Relaxed point defects in PbSn2O6 (Pbcn)

Each is one defect in a periodic cell, named by the atoms that it adds and removes. Nearby atoms may have rearranged, and its site needn't be the most stable one. Unless it was free, the lattice is the bulk crystal's, which may come from another functional.

O in place of one Sn atom (O97Pb16Sn31, charge -2), loosely relaxed in r2SCAN:
144
Lattice="0 -11.6467 0 0 -5.8233 10.6173 -14.5011 0 0" pbc="T T T"
O -1.366 -9.292 0.276
O -5.89 -6.382 0.269
O -1.347 -3.494 0.261
O -5.887 -0.549 0.258
O -6.075 -9.35 0.401
O -1.181 -6.432 0.37
O -6.054 -3.535 0.396
O -1.194 -0.657 0.359
O -10.756 -6.473 0.536
O -10.754 -0.675 0.512
O -11.04 -9.427 0.592
O -10.949 -3.559 0.561
Sn -4.798 -10.7 1.221
Sn -2.448 -7.77 1.222
Sn -4.786 -4.881 1.225
Sn -2.467 -1.992 1.204
Pb -0.057 -10.654 1.313
Pb -7.254 -7.675 1.332
Pb -7.217 -1.876 1.325
Sn -9.694 -4.887 1.442
Pb 0.001 -4.801 1.356
Sn -9.704 -10.726 1.462
Sn -11.977 -7.802 1.519
Sn -12.008 -1.952 1.464
O -3.739 -12.327 2.104
O -3.542 -9.378 2.104
O -3.73 -6.473 2.125
O -3.514 -3.586 2.129
O -13.413 -12.341 2.201
O -8.399 -9.353 2.225
O -8.395 -3.55 2.237
O -13.375 -6.526 2.253
O -8.468 -12.22 2.374
O -8.56 -6.359 2.402
O -13.15 -3.488 2.391
O -13.405 -9.316 2.704
O -5.868 -11.089 2.939
O -1.392 -8.179 2.932
O -5.902 -5.277 2.92
O -1.346 -2.428 2.883
O -1.28 -11.098 3.027
O -10.694 -11.17 3.096
O -6.074 -8.12 3.069
O -1.169 -5.252 3.093
O -6.033 -2.332 3.08
O -10.979 -8.043 3.185
O -10.762 -5.169 3.187
O -10.944 -2.329 3.185
O -12.65 -10.119 3.703
Pb -0.052 -12.778 3.95
Sn -4.784 -12.612 3.887
Sn -2.49 -9.691 3.859
Sn -4.811 -6.769 3.887
Sn -2.441 -3.896 3.898
Pb -7.27 -9.812 3.98
Pb -14.462 -6.972 4.046
Pb -7.259 -3.986 3.994
Sn -9.699 -12.585 4.056
Sn -9.738 -6.819 4.074
Sn -12.034 -3.875 4.083
O -13.455 -10.853 4.568
O -3.463 -13.89 4.775
O -3.727 -11.015 4.78
O -3.561 -8.081 4.776
O -3.754 -5.155 4.782
O -8.432 -13.95 4.886
O -8.406 -8.12 4.897
O -13.33 -5.2 4.896
O -13.121 -13.972 5.013
O -8.605 -5.29 5.035
O -8.544 -11.13 5.075
O -13.506 -8.213 5.388
O -5.876 -12.212 5.593
O -1.477 -9.309 5.584
O -5.909 -6.351 5.59
O -1.299 -3.425 5.569
O -1.085 -12.223 5.72
O -6.067 -9.353 5.712
O -1.256 -6.374 5.712
O -6.08 -3.508 5.73
O -10.78 -6.452 5.837
O -10.737 -12.328 5.852
O -11.001 -3.573 5.86
O -11.011 -9.378 5.965
Sn -2.397 -13.562 6.535
Sn -4.788 -10.687 6.535
Sn -2.484 -7.76 6.528
Sn -4.799 -4.842 6.549
Pb -7.286 -13.463 6.628
Pb -14.4 -10.37 6.564
Pb -7.255 -7.678 6.631
Pb -14.48 -4.785 6.65
Sn -12.028 -13.596 6.729
Sn -9.754 -10.656 6.705
Sn -12.022 -7.832 6.69
Sn -9.716 -4.88 6.73
O -3.49 -15.185 7.416
O -3.697 -12.277 7.434
O -3.736 -6.445 7.436
O -8.435 -15.165 7.538
O -13.282 -12.179 7.477
O -8.4 -9.353 7.55
O -3.553 -9.358 7.451
O -13.247 -6.384 7.598
O -13.178 -15.05 7.721
O -8.602 -12.162 7.7
O -8.586 -6.355 7.697
O -13.203 -9.192 7.856
O -1.33 -13.972 8.248
O -5.892 -11.099 8.23
O -1.36 -8.165 8.214
O -5.897 -5.248 8.245
O -1.12 -10.984 8.306
O -6.079 -13.931 8.359
O -6.067 -8.102 8.368
O -1.154 -5.194 8.39
O -11.002 -13.886 8.521
O -10.76 -10.988 8.53
O -10.984 -8.052 8.529
O -10.751 -5.128 8.514
Sn -2.446 -15.499 9.183
Pb -14.439 -12.649 9.25
Sn -4.789 -12.599 9.182
Sn -2.433 -9.706 9.165
Sn -4.785 -6.771 9.189
Pb -7.272 -15.607 9.286
Pb -7.255 -9.793 9.278
Pb -14.443 -6.928 9.269
Sn -12.053 -15.492 9.415
Sn -9.709 -12.575 9.388
Sn -12.001 -9.666 9.432
Sn -9.701 -6.767 9.388
O -3.721 -16.815 10.079
O -3.521 -13.909 10.08
O -3.719 -11.005 10.077
O -3.524 -8.107 10.069
O -13.332 -16.852 10.217
O -8.432 -13.933 10.199
O -13.295 -11.031 10.236
O -8.398 -8.112 10.19
O -8.604 -16.907 10.352
O -13.16 -14.012 10.434
O -8.574 -11.101 10.361
O -13.139 -8.195 10.407

O in place of one Sn atom (O97Pb16Sn31, charge +3, atomic moments summing to 2.5 μB), loosely relaxed in r2SCAN:
144
Lattice="0 -11.6467 0 0 -5.8233 10.6173 -14.5011 0 0" pbc="T T T"
O -1.346 -9.301 0.279
O -5.898 -6.383 0.274
O -1.373 -3.465 0.267
O -5.896 -0.546 0.288
O -1.145 -6.47 0.443
O -6.075 -3.536 0.442
O -1.178 -0.664 0.423
O -6.137 -9.372 0.485
O -10.755 -6.462 0.518
O -10.993 -3.576 0.507
O -10.78 -0.657 0.52
O -11.037 -9.414 0.563
Sn -4.797 -10.695 1.249
Sn -2.468 -7.79 1.241
Sn -2.516 -1.98 1.219
Pb -0.047 -10.652 1.301
Pb -7.264 -7.641 1.319
Sn -4.805 -4.896 1.254
Pb -14.492 -4.748 1.275
Pb -7.25 -1.845 1.326
Sn -9.705 -10.71 1.388
Sn -11.998 -7.763 1.425
Sn -9.69 -4.851 1.409
Sn -12.047 -1.984 1.384
O -3.515 -9.396 2.146
O -3.556 -3.566 2.14
O -3.717 -12.281 2.151
O -3.741 -6.498 2.155
O -13.283 -6.424 2.24
O -13.278 -12.241 2.278
O -8.625 -9.257 2.34
O -8.443 -3.496 2.262
O -8.579 -12.169 2.386
O -8.549 -6.317 2.396
O -13.185 -3.435 2.386
O -13.25 -9.199 2.532
O -5.911 -11.085 2.944
O -1.348 -8.207 2.928
O -5.901 -5.296 2.95
O -1.385 -2.417 2.88
O -1.197 -5.184 3.019
O -10.834 -11.057 3.142
O -1.095 -11.037 3.125
O -10.764 -8.112 3.085
O -6.149 -8.112 3.097
O -6.069 -2.285 3.069
O -10.763 -5.174 3.17
O -10.983 -2.264 3.152
Pb -0.056 -12.856 3.907
Sn -4.796 -12.594 3.9
Sn -2.453 -9.705 3.895
Sn -4.802 -6.805 3.91
Pb -0.072 -6.81 3.918
Sn -2.499 -3.884 3.892
Pb -7.266 -9.797 3.99
O -12.643 -9.566 4.023
Pb -7.223 -3.956 3.972
Sn -9.691 -12.653 4.077
Sn -9.631 -6.708 4.094
Sn -12.031 -3.864 4.065
O -13.196 -10.528 4.578
O -3.495 -13.893 4.782
O -3.704 -11.013 4.803
O -3.5 -8.11 4.797
O -3.722 -5.206 4.803
O -8.416 -13.958 4.921
O -13.024 -8.047 4.872
O -13.339 -5.189 4.885
O -13.118 -13.942 5.012
O -8.646 -11.09 4.978
O -8.543 -8.174 5.002
O -8.559 -5.246 5.063
O -1.314 -3.423 5.543
O -5.91 -12.184 5.587
O -1.266 -9.269 5.562
O -5.9 -6.395 5.603
O -1.078 -12.235 5.694
O -6.086 -9.347 5.722
O -1.165 -6.44 5.719
O -6.047 -3.529 5.721
O -10.801 -12.254 5.822
O -10.772 -6.41 5.797
O -10.984 -3.534 5.831
O -10.776 -9.262 5.856
Sn -2.441 -13.599 6.539
Sn -4.799 -10.691 6.546
Sn -2.453 -7.776 6.55
Pb -7.205 -13.529 6.649
Sn -4.787 -4.882 6.555
Pb -0.003 -4.752 6.639
Sn -12.029 -13.59 6.746
Sn -9.638 -10.738 6.745
Sn -11.978 -7.734 6.709
Pb -7.24 -7.685 6.678
Sn -9.695 -4.837 6.744
Pb -0.121 -10.566 6.777
O -3.494 -15.217 7.425
O -3.708 -12.296 7.432
O -3.49 -9.399 7.42
O -13.356 -12.232 7.512
O -13.013 -9.371 7.507
O -13.337 -6.478 7.511
O -3.709 -6.471 7.459
O -8.424 -15.159 7.582
O -8.389 -9.384 7.583
O -13.163 -15.087 7.701
O -8.577 -12.24 7.686
O -8.616 -6.379 7.682
O -1.324 -14.036 8.224
O -5.885 -11.114 8.241
O -1.29 -8.273 8.201
O -5.911 -5.284 8.238
O -6.047 -13.965 8.399
O -6.051 -8.134 8.393
O -1.169 -5.231 8.377
O -11.009 -13.901 8.519
O -1.24 -11.096 8.452
O -10.752 -11.025 8.467
O -10.994 -8.078 8.491
O -10.783 -5.182 8.484
Sn -2.465 -15.525 9.193
Sn -4.774 -12.605 9.198
Sn -2.501 -9.7 9.213
Sn -4.803 -6.766 9.204
Pb -7.234 -15.621 9.306
Pb -14.495 -12.765 9.315
Pb -7.22 -9.809 9.317
Sn -12.013 -9.71 9.344
Pb -0.014 -6.912 9.273
Sn -12.05 -15.529 9.391
Sn -9.69 -12.613 9.387
Sn -9.697 -6.788 9.38
O -3.735 -16.82 10.105
O -3.51 -13.925 10.097
O -13.33 -11.041 10.14
O -3.733 -11.02 10.12
O -3.529 -8.088 10.071
O -13.33 -16.89 10.215
O -8.452 -13.977 10.235
O -8.426 -8.129 10.209
O -8.599 -16.923 10.338
O -8.584 -11.115 10.346
O -13.166 -8.228 10.303
O -13.179 -14.066 10.418

O in place of one Sn atom (O97Pb16Sn31, charge +1, atomic moments summing to 2.5 μB), loosely relaxed in r2SCAN:
144
Lattice="0 -11.6467 0 0 -5.8233 10.6173 -14.5011 0 0" pbc="T T T"
O -1.348 -9.29 0.276
O -5.894 -6.378 0.272
O -1.36 -3.49 0.275
O -5.895 -0.546 0.274
O -6.082 -9.35 0.431
O -1.169 -6.448 0.402
O -6.059 -3.529 0.423
O -1.209 -0.677 0.386
O -10.751 -6.436 0.503
O -10.962 -3.551 0.507
O -10.761 -0.643 0.529
O -11.014 -9.414 0.583
Sn -4.792 -10.696 1.236
Sn -2.445 -7.778 1.248
Sn -4.794 -4.889 1.242
Sn -2.501 -2.005 1.22
Pb -0.1 -10.683 1.294
Pb -7.248 -7.661 1.332
Pb -14.499 -4.792 1.331
Pb -7.232 -1.857 1.328
Sn -9.647 -10.688 1.382
Sn -9.68 -4.853 1.409
Sn -12.04 -1.97 1.388
Sn -11.94 -7.752 1.492
O -3.732 -12.312 2.123
O -3.522 -9.385 2.126
O -3.726 -6.481 2.144
O -3.537 -3.582 2.149
O -13.349 -12.289 2.218
O -13.346 -6.498 2.244
O -8.418 -3.509 2.249
O -8.423 -9.347 2.255
O -8.559 -12.196 2.377
O -8.559 -6.336 2.383
O -13.157 -3.456 2.375
O -13.305 -9.377 2.678
O -5.89 -11.098 2.935
O -1.337 -8.207 2.935
O -5.896 -5.29 2.935
O -1.355 -2.431 2.881
O -10.804 -11.117 3.085
O -1.227 -11.094 3.053
O -6.092 -8.11 3.089
O -1.173 -5.236 3.078
O -6.065 -2.305 3.081
O -10.938 -8.041 3.154
O -10.761 -5.129 3.16
O -10.975 -2.238 3.154
Pb -0.05 -12.81 3.917
Sn -4.787 -12.605 3.891
O -12.671 -9.892 3.85
Sn -2.468 -9.693 3.878
Sn -4.791 -6.783 3.901
Sn -2.457 -3.894 3.902
Pb -7.239 -9.794 3.981
Pb -14.484 -6.888 4.026
Pb -7.241 -3.993 3.98
Sn -9.666 -12.644 4.078
Sn -9.726 -6.777 4.052
Sn -12.032 -3.842 4.071
O -13.382 -10.786 4.57
O -3.475 -13.887 4.779
O -3.719 -11.007 4.79
O -3.518 -8.093 4.791
O -3.732 -5.179 4.798
O -8.412 -13.966 4.915
O -8.499 -8.159 4.944
O -13.335 -5.143 4.908
O -13.109 -13.928 5.01
O -8.625 -11.089 4.986
O -8.595 -5.283 5.028
O -13.339 -8.128 5.231
O -5.901 -12.187 5.584
O -1.373 -9.296 5.58
O -5.899 -6.372 5.595
O -1.303 -3.403 5.559
O -1.077 -12.218 5.699
O -6.078 -9.346 5.722
O -1.216 -6.385 5.743
O -6.054 -3.529 5.717
O -10.779 -12.255 5.817
O -10.78 -6.418 5.819
O -10.974 -3.524 5.836
O -10.827 -9.262 5.868
Sn -2.418 -13.571 6.538
Sn -4.788 -10.684 6.542
Sn -2.461 -7.763 6.547
Pb -7.21 -13.517 6.64
Pb -7.256 -7.669 6.64
Sn -4.783 -4.865 6.555
Sn -12.023 -13.583 6.742
Sn -9.652 -10.722 6.733
Pb -0.034 -10.501 6.683
Sn -12.055 -7.711 6.697
Sn -9.701 -4.855 6.727
Pb -0.004 -4.74 6.658
O -3.492 -15.192 7.42
O -3.703 -12.283 7.433
O -3.514 -9.377 7.438
O -13.321 -12.208 7.499
O -3.72 -6.46 7.456
O -8.415 -15.167 7.556
O -8.395 -9.368 7.556
O -13.05 -9.332 7.624
O -13.304 -6.382 7.603
O -13.165 -15.054 7.724
O -8.574 -12.223 7.679
O -8.606 -6.368 7.682
O -1.322 -13.999 8.237
O -5.888 -11.106 8.234
O -1.304 -8.235 8.205
O -5.901 -5.271 8.238
O -6.043 -13.95 8.381
O -1.18 -11.053 8.388
O -6.062 -8.115 8.369
O -1.174 -5.199 8.396
O -10.999 -13.886 8.521
O -10.742 -11.004 8.471
O -10.999 -8.057 8.478
O -10.765 -5.145 8.501
Sn -2.466 -15.499 9.191
Sn -4.773 -12.597 9.198
Sn -2.459 -9.706 9.196
Sn -4.793 -6.772 9.199
Pb -7.232 -15.61 9.292
Pb -14.453 -12.72 9.3
Pb -7.221 -9.788 9.294
Pb -0.004 -6.903 9.277
Sn -12.049 -15.503 9.418
Sn -9.683 -12.598 9.383
Sn -12.006 -9.694 9.367
Sn -9.708 -6.781 9.373
O -3.728 -16.817 10.093
O -3.507 -13.908 10.099
O -3.726 -11.007 10.101
O -3.523 -8.101 10.069
O -13.337 -16.862 10.237
O -8.433 -13.96 10.217
O -13.31 -11.031 10.188
O -8.413 -8.115 10.197
O -8.581 -16.928 10.318
O -8.571 -11.096 10.332
O -13.155 -8.211 10.318
O -13.149 -14.037 10.462

O in place of one Sn atom (O97Pb16Sn31, charge -1, atomic moments summing to 0.9 μB), loosely relaxed in r2SCAN:
144
Lattice="0 -11.6467 0 0 -5.8233 10.6173 -14.5011 0 0" pbc="T T T"
O -1.356 -9.299 0.282
O -5.892 -6.385 0.273
O -1.361 -3.499 0.27
O -5.893 -0.548 0.273
O -6.079 -9.346 0.407
O -1.18 -6.439 0.389
O -6.061 -3.53 0.413
O -1.203 -0.678 0.363
O -10.754 -6.447 0.514
O -10.957 -3.557 0.548
O -10.768 -0.664 0.499
O -11.026 -9.406 0.575
Sn -4.802 -10.694 1.229
Sn -2.445 -7.775 1.238
Sn -4.798 -4.887 1.236
Sn -2.491 -2.005 1.209
Pb -0.089 -10.69 1.301
Pb -7.259 -7.673 1.333
Pb -7.24 -1.857 1.331
Sn -9.715 -10.707 1.442
Sn -9.686 -4.874 1.431
Pb -0.004 -4.798 1.355
Sn -12.01 -1.955 1.444
Sn -11.951 -7.767 1.497
O -3.727 -12.313 2.117
O -3.529 -9.386 2.115
O -3.726 -6.477 2.139
O -3.531 -3.586 2.143
O -13.403 -12.334 2.208
O -8.413 -9.357 2.232
O -8.404 -3.531 2.24
O -13.369 -6.529 2.255
O -8.532 -12.198 2.385
O -8.558 -6.349 2.393
O -13.159 -3.477 2.391
O -13.272 -9.414 2.685
O -5.882 -11.095 2.936
O -1.348 -8.214 2.927
O -5.903 -5.28 2.933
O -1.358 -2.434 2.881
O -10.808 -11.21 3.039
O -1.23 -11.088 3.059
O -6.065 -8.13 3.063
O -1.177 -5.253 3.092
O -6.052 -2.312 3.074
O -10.95 -8.042 3.157
O -10.767 -5.168 3.17
O -10.95 -2.323 3.176
O -12.559 -10.006 3.815
Pb -0.049 -12.814 3.934
Sn -4.787 -12.607 3.889
Sn -2.481 -9.693 3.869
Sn -4.81 -6.777 3.896
Sn -2.452 -3.898 3.905
Pb -7.264 -9.804 3.984
Pb -7.259 -3.978 3.992
Sn -9.727 -12.582 4.066
Pb -14.474 -6.942 4.05
Sn -9.73 -6.811 4.07
Sn -12.028 -3.875 4.078
O -13.31 -10.87 4.565
O -3.466 -13.884 4.778
O -3.721 -11.013 4.785
O -3.531 -8.084 4.781
O -3.75 -5.164 4.793
O -8.436 -13.935 4.887
O -8.388 -8.102 4.89
O -13.337 -5.179 4.9
O -13.118 -13.962 5.01
O -8.593 -11.102 5.036
O -8.61 -5.278 5.031
O -13.462 -8.209 5.314
O -5.887 -12.201 5.589
O -1.434 -9.321 5.594
O -5.901 -6.359 5.598
O -1.298 -3.412 5.567
O -1.064 -12.215 5.705
O -6.063 -9.35 5.714
O -1.253 -6.377 5.733
O -6.077 -3.509 5.725
O -10.763 -12.305 5.844
O -10.791 -6.432 5.822
O -10.959 -9.336 5.932
O -10.999 -3.556 5.852
Sn -2.403 -13.566 6.538
Sn -4.792 -10.689 6.54
Sn -2.48 -7.76 6.545
Pb -7.276 -13.472 6.63
Pb -14.455 -10.433 6.617
Pb -7.252 -7.676 6.641
Sn -4.801 -4.846 6.555
Sn -12.029 -13.594 6.735
Sn -9.751 -10.64 6.707
Sn -12.02 -7.832 6.667
Sn -9.721 -4.873 6.728
Pb -14.489 -4.778 6.657
O -3.492 -15.188 7.42
O -3.697 -12.28 7.434
O -3.54 -9.366 7.446
O -3.734 -6.446 7.45
O -8.439 -15.162 7.542
O -13.302 -12.186 7.48
O -8.392 -9.354 7.558
O -13.263 -6.406 7.583
O -13.179 -15.052 7.722
O -8.607 -12.162 7.679
O -8.599 -6.357 7.692
O -13.188 -9.244 7.789
O -1.325 -13.982 8.245
O -5.889 -11.102 8.235
O -1.349 -8.194 8.219
O -5.902 -5.251 8.248
O -1.157 -11.021 8.339
O -6.074 -13.934 8.362
O -6.061 -8.105 8.372
O -1.159 -5.197 8.398
O -11.006 -13.881 8.521
O -10.766 -10.992 8.514
O -11.001 -8.058 8.517
O -10.767 -5.132 8.507
Sn -2.454 -15.501 9.187
Sn -4.788 -12.603 9.189
Sn -2.449 -9.712 9.182
Sn -4.793 -6.766 9.198
Pb -7.27 -15.605 9.288
Pb -14.45 -12.672 9.272
Pb -7.241 -9.787 9.289
Pb -14.455 -6.928 9.261
Sn -12.056 -15.49 9.415
Sn -9.702 -12.572 9.376
Sn -12.007 -9.674 9.414
Sn -9.712 -6.771 9.379
O -3.723 -16.816 10.09
O -3.512 -13.911 10.091
O -3.726 -11.01 10.091
O -3.532 -8.108 10.071
O -13.336 -16.853 10.233
O -8.435 -13.933 10.198
O -13.305 -11.034 10.226
O -8.406 -8.106 10.195
O -8.609 -16.908 10.347
O -8.573 -11.094 10.348
O -13.161 -14.017 10.448
O -13.151 -8.204 10.384

Pb in place of one O atom (O95Pb17Sn32, charge +2), loosely relaxed in r2SCAN:
144
Lattice="0 -11.6467 0 0 -5.8233 10.6173 -14.5011 0 0" pbc="T T T"
O -1.4 -3.473 0.2
O -1.35 -9.302 0.29
O -5.931 -6.393 0.262
O -5.901 -0.546 0.277
O -6.091 -9.357 0.433
O -1.167 -6.46 0.42
O -6.109 -3.555 0.425
O -10.981 -9.343 0.535
O -10.76 -6.385 0.49
O -10.971 -3.509 0.531
O -1.201 -0.642 0.487
O -10.789 -0.622 0.564
Sn -2.57 -1.998 1.134
Sn -4.792 -10.688 1.235
Sn -2.454 -7.781 1.239
Sn -4.839 -4.919 1.219
Sn -12.076 -7.673 1.307
Pb -7.271 -7.666 1.325
Pb -0.037 -4.74 1.302
Pb -7.229 -1.853 1.3
Sn -9.693 -10.655 1.388
Pb -0.027 -10.575 1.408
Sn -9.666 -4.797 1.394
Sn -12.092 -1.95 1.394
O -3.7 -12.29 2.135
O -3.508 -9.398 2.13
O -3.745 -6.488 2.141
O -3.628 -3.578 2.098
O -13.313 -6.391 2.249
O -8.562 -12.142 2.35
O -8.446 -9.319 2.253
O -8.477 -3.408 2.303
O -13.441 -12.368 2.368
O -13.028 -9.23 2.424
O -8.512 -6.237 2.368
O -13.118 -3.466 2.392
O -1.384 -2.67 2.675
O -5.897 -11.094 2.925
O -1.305 -8.249 2.898
O -5.906 -5.291 2.938
O -6.079 -8.129 3.044
O -10.819 -7.777 3.007
O -1.231 -5.291 3.029
O -6.083 -2.267 3.067
O -1.075 -11.023 3.246
O -10.694 -10.843 3.231
O -10.673 -5.003 3.208
O -11.107 -1.978 3.3
Sn -2.559 -3.995 3.825
Sn -4.793 -12.588 3.88
Sn -2.479 -9.678 3.897
Sn -4.821 -6.806 3.892
Pb -0.599 -13.056 4.035
Pb -7.231 -9.769 3.966
Sn -11.714 -9.197 3.994
Pb -0.031 -6.877 3.97
Pb -7.189 -3.951 3.971
Sn -9.483 -12.634 4.062
Sn -9.58 -6.587 4.079
Sn -12.057 -3.843 4.097
Pb -12.514 -11.816 4.368
O -3.406 -13.86 4.683
O -3.731 -11.005 4.79
O -3.525 -8.085 4.777
O -3.764 -5.223 4.811
O -8.446 -8.078 4.861
O -13.365 -5.151 4.893
O -8.383 -13.995 4.959
O -13.159 -13.879 5.046
O -8.571 -11.087 5.044
O -13.089 -8.136 5.047
O -8.52 -5.201 5.115
O -1.314 -3.385 5.448
O -1.318 -9.207 5.538
O -5.909 -12.202 5.57
O -5.929 -6.379 5.58
O -6.092 -9.343 5.719
O -1.201 -6.411 5.718
O -6.002 -3.491 5.708
O -10.766 -12.33 5.806
O -1.221 -12.231 5.848
O -10.756 -6.434 5.816
O -10.947 -9.349 5.858
O -10.997 -3.551 5.861
Sn -4.822 -10.701 6.536
Sn -2.479 -7.762 6.543
Sn -2.525 -13.646 6.581
Pb -7.279 -7.668 6.63
Sn -4.83 -4.898 6.558
Pb -7.191 -13.511 6.684
Sn -9.675 -10.692 6.74
Pb -0.052 -4.768 6.657
Pb -0.115 -10.481 6.776
Sn -12.027 -7.711 6.799
Sn -9.7 -4.854 6.779
Sn -12.011 -13.683 6.863
O -3.507 -15.265 7.418
O -3.776 -12.323 7.437
O -3.521 -9.411 7.394
O -3.756 -6.48 7.443
O -13.33 -12.261 7.479
O -8.431 -9.343 7.547
O -8.419 -15.162 7.582
O -13.357 -6.427 7.588
O -13.167 -15.141 7.741
O -8.616 -12.227 7.66
O -13.103 -9.268 7.692
O -8.616 -6.377 7.707
O -1.34 -14.084 8.207
O -5.934 -11.136 8.22
O -1.337 -8.258 8.196
O -5.949 -5.29 8.231
O -6.042 -13.991 8.4
O -1.258 -11.102 8.427
O -6.088 -8.13 8.357
O -1.21 -5.251 8.401
O -10.777 -11.018 8.457
O -10.974 -8.09 8.524
O -10.794 -5.205 8.507
O -10.967 -13.947 8.569
Sn -2.467 -15.539 9.222
Sn -4.8 -12.619 9.208
Sn -2.524 -9.724 9.171
Sn -4.839 -6.768 9.179
Pb -7.253 -15.624 9.318
Pb -0.032 -12.737 9.272
Pb -7.231 -9.793 9.272
Pb -0.059 -6.912 9.331
Sn -12.07 -15.584 9.445
Sn -9.684 -12.59 9.382
Sn -12.034 -9.713 9.396
Sn -9.705 -6.791 9.41
O -3.587 -8.113 10.02
O -3.753 -16.843 10.09
O -3.512 -13.925 10.09
O -3.772 -11.024 10.088
O -8.433 -13.94 10.212
O -13.329 -11.058 10.185
O -8.43 -8.134 10.21
O -13.332 -16.912 10.307
O -8.602 -16.933 10.344
O -13.191 -14.044 10.325
O -8.592 -11.071 10.318
O -13.19 -8.226 10.354

Pb in place of one O atom (O95Pb17Sn32, charge +4), loosely relaxed in r2SCAN:
144
Lattice="0 -11.6467 0 0 -5.8233 10.6173 -14.5011 0 0" pbc="T T T"
O -6.11 -9.263 0.339
O -1.321 -9.291 0.266
O -5.924 -6.394 0.252
O -1.379 -3.679 0.267
O -5.891 -0.551 0.287
O -1.097 -6.469 0.371
O -10.674 -6.368 0.44
O -6.048 -3.528 0.444
O -10.925 -3.551 0.49
O -1.145 -0.997 0.488
O -10.768 -0.625 0.531
O -11.125 -9.44 0.65
Sn -5.04 -10.623 1.241
Sn -2.414 -7.693 1.227
Sn -4.842 -4.95 1.24
Sn -2.536 -2.333 1.238
Pb -2.039 -10.989 1.252
Pb -7.272 -7.65 1.327
Sn -11.897 -7.569 1.336
Pb -14.441 -4.833 1.338
Sn -9.661 -10.695 1.417
Sn -9.629 -4.818 1.396
Sn -11.991 -2.018 1.399
Pb -7.244 -1.879 1.354
Pb -13.455 -10.262 1.605
O -3.635 -12.346 2.056
O -3.464 -9.519 2.108
O -13.321 -12.366 2.214
O -8.405 -9.347 2.242
O -13.373 -6.608 2.246
O -3.759 -6.538 2.153
O -3.587 -3.711 2.241
O -8.395 -3.514 2.283
O -8.585 -12.188 2.382
O -8.619 -6.38 2.36
O -13.126 -3.511 2.371
O -1.346 -8.193 2.939
O -5.945 -5.346 2.939
O -1.372 -2.443 2.935
O -5.902 -11.127 2.961
O -6.007 -8.187 3.022
O -10.811 -10.995 3.144
O -1.113 -10.932 3.123
O -11.028 -8.12 3.127
O -1.169 -5.267 3.066
O -10.804 -5.227 3.102
O -6.014 -2.294 3.059
O -10.944 -2.298 3.165
Sn -4.754 -12.603 3.903
Sn -4.816 -6.795 3.934
Pb -14.48 -12.788 3.95
Pb -7.249 -9.764 4.006
Pb -7.203 -3.974 4.006
Sn -2.429 -3.935 3.971
Sn -9.686 -12.623 4.064
Sn -2.425 -9.599 4.051
Pb -0.012 -6.87 4.068
Sn -9.705 -6.752 4.062
Sn -12.012 -3.888 4.074
Sn -11.847 -9.678 4.258
O -3.481 -13.902 4.776
O -3.697 -10.981 4.782
O -13.323 -10.949 4.763
O -3.734 -5.204 4.83
O -8.378 -13.928 4.88
O -8.419 -8.086 4.87
O -3.501 -8.047 4.859
O -13.327 -5.198 4.905
O -13.11 -14.008 5.017
O -8.609 -11.071 4.992
O -13.079 -8.183 5.018
O -8.605 -5.251 5.003
O -5.87 -12.159 5.568
O -1.253 -9.173 5.641
O -5.903 -6.36 5.63
O -1.307 -3.418 5.606
O -1.127 -12.206 5.652
O -6.056 -9.311 5.715
O -6.037 -3.52 5.731
O -10.759 -12.237 5.799
O -10.762 -6.439 5.812
O -1.187 -6.367 5.775
O -10.957 -3.547 5.823
O -10.863 -9.303 5.926
Sn -2.426 -13.522 6.506
Sn -4.789 -10.662 6.543
Pb -7.194 -13.481 6.599
Pb -14.422 -10.564 6.595
Pb -7.261 -7.661 6.647
Sn -2.425 -7.72 6.636
Sn -4.787 -4.864 6.583
Sn -11.984 -13.584 6.703
Sn -9.624 -10.687 6.737
Sn -9.68 -4.856 6.712
Pb -14.482 -4.711 6.672
Sn -12.013 -7.713 6.764
O -3.513 -15.145 7.398
O -3.696 -12.25 7.438
O -3.48 -9.372 7.419
O -8.428 -15.127 7.505
O -13.254 -12.219 7.498
O -13.306 -6.381 7.544
O -3.692 -6.418 7.524
O -8.529 -12.181 7.65
O -8.386 -9.323 7.562
O -13.15 -15.034 7.693
O -13.111 -9.252 7.668
O -8.558 -6.325 7.703
O -1.303 -13.948 8.195
O -5.878 -11.078 8.231
O -1.11 -11.041 8.316
O -1.325 -8.167 8.313
O -5.809 -5.213 8.34
O -6.072 -13.926 8.359
O -6.046 -8.103 8.372
O -1.161 -5.171 8.448
O -10.957 -13.881 8.495
O -10.715 -10.987 8.46
O -10.96 -8.051 8.501
O -10.738 -5.154 8.477
Sn -2.455 -15.39 9.101
Sn -2.439 -9.769 9.146
Pb -7.298 -15.585 9.23
Pb -14.413 -12.681 9.237
Sn -4.792 -12.593 9.179
Sn -4.778 -6.805 9.232
Sn -12.015 -15.497 9.331
Sn -9.622 -12.569 9.321
Pb -7.195 -9.765 9.295
Pb -14.424 -6.866 9.293
Sn -11.998 -9.691 9.355
Sn -9.68 -6.763 9.393
O -3.504 -13.89 10.102
O -3.72 -11.039 10.112
O -3.54 -8.173 10.083
O -13.308 -16.832 10.197
O -3.618 -16.781 10.232
O -8.485 -13.969 10.222
O -13.227 -11.076 10.223
O -8.393 -8.102 10.218
O -8.584 -16.895 10.339
O -8.522 -11.085 10.327
O -13.139 -8.221 10.335
O -13.105 -13.999 10.382
